Relaxed surfaces of TaHf2C3N3Zr3 (P2/m)

Miller indices refer to the conventional cell with roughly a = 9.6 Å, b = 3.2 Å, c = 5.6 Å, beta = 125.1°. A slab's termination, or an adsorbate's site, needn't be the most stable one. Unless it was free, the lattice is the bulk crystal's, which may come from another functional.

A (001) slab (9 C, 6 Hf, 9 N, 3 Ta and 9 Zr atoms), relaxed in PBEsol with the first 12 atoms held:
36
Lattice="3.2158 0 0 0 9.6445 0 0 0 26.4317" pbc="T T F"
C 1.608 1.607 12.063
Hf 0 3.231 12.062
C 1.608 4.872 12.062
Ta 0 6.43 12.063
C 1.608 7.987 12.064
Hf 0 9.628 12.064
Zr 1.608 1.597 14.348
N 0 3.215 14.344
Zr 1.608 4.833 14.339
N 0 6.436 14.317
Zr 1.608 8.037 14.344
N 0 9.638 14.37
C 1.608 1.679 7.471
C 1.608 4.751 7.476
C 1.608 8.036 7.466
Hf 0 0.022 7.58
Hf 0 6.406 7.597
Ta 0 3.214 7.694
N 0 9.64 9.75
Zr 1.608 1.598 9.804
N 0 3.22 9.759
Zr 1.608 4.841 9.811
N 0 6.428 9.776
Zr 1.608 8.027 9.793
Ta 0 -0.001 16.6
C 1.608 1.567 16.647
Hf 0 3.195 16.598
Hf 0 6.451 16.592
C 1.608 8.08 16.642
C 1.608 4.822 16.65
Zr 1.608 1.598 18.805
Zr 1.608 4.824 18.812
Zr 1.608 8.048 18.8
N 0 0 18.897
N 0 3.208 18.921
N 0 6.438 18.913

A (31-1) slab (15 C, 10 Hf, 15 N, 5 Ta and 15 Zr atoms), relaxed in PBEsol:
60
Lattice="6.4409 0 0 -3.1896 9.6613 0 0 0 24.1653" pbc="T T F"
N 1.615 1.604 7.536
C 4.837 1.606 7.481
N -1.569 4.865 7.545
C 1.582 4.873 7.477
C -1.549 8.012 7.523
Zr 0 3.239 7.619
Hf 3.223 3.215 7.605
Zr 3.239 6.444 7.629
N 1.607 8.019 7.554
Zr 0.039 9.635 7.635
Hf -3.177 9.657 7.636
Ta 0.013 6.442 7.718
Zr 1.616 1.595 9.845
Hf 4.847 1.596 9.845
N 0.01 3.221 9.789
C 3.229 3.215 9.763
Hf 1.63 4.829 9.839
Zr 4.836 4.832 9.842
C 0 6.463 9.761
N 3.254 6.455 9.787
Ta -1.603 8.06 9.848
C -3.168 9.639 9.803
N 0.018 9.637 9.797
Zr 1.649 8.057 9.85
Ta 0 0 12.083
Zr 3.22 0 12.083
N 1.603 1.589 12.081
C 4.856 1.582 12.106
Zr 0.012 3.212 12.095
Hf 3.242 3.21 12.097
N -1.595 4.831 12.083
C 1.626 4.831 12.083
Zr 3.24 6.449 12.07
Hf 0.009 6.452 12.068
C -1.605 8.079 12.059
N 1.648 8.072 12.085
Zr 1.602 1.605 14.315
Ta 4.854 1.601 14.317
Zr -1.585 4.829 14.323
Hf 1.621 4.832 14.326
Hf -1.596 8.066 14.32
Zr 1.635 8.066 14.32
N 3.233 0.024 14.369
C 6.419 0.022 14.363
N -0.003 3.206 14.378
C 3.251 3.199 14.404
C 0.022 6.446 14.402
N 3.241 6.441 14.376
Ta 3.238 3.219 16.447
Zr 3.212 0.026 16.531
Hf 6.428 0.004 16.53
Zr 0.012 3.218 16.536
Zr 3.251 6.423 16.546
N 1.645 1.642 16.611
C 4.8 1.649 16.642
N 4.82 4.796 16.62
Hf 0.028 6.446 16.561
N 1.636 8.057 16.63
C 1.669 4.788 16.688
C -1.586 8.056 16.685
